Relaxed surfaces of MgN4Mo2H2 (P-3m1)

Miller indices refer to the conventional cell with roughly a = 2.9 Å, c = 10.6 Å. A slab's termination, or an adsorbate's site, needn't be the most stable one. Unless it was free, the lattice is the bulk crystal's, which may come from another functional.

A (0001) slab (2 H, 1 Mg, 2 Mo and 4 N atoms), relaxed in r2SCAN+rVV10:
9
Lattice="2.9125 0 0 -1.4562 2.5223 0 0 0 24.2725" pbc="T T F"
H 1.456 0.841 7.291
N 1.456 0.841 8.305
Mo 0 1.682 9.517
N 1.456 0.841 10.801
Mg 0 0 12.136
N 0 1.682 13.472
Mo 1.456 0.841 14.755
N 0 1.682 15.967
H 0 1.682 16.981
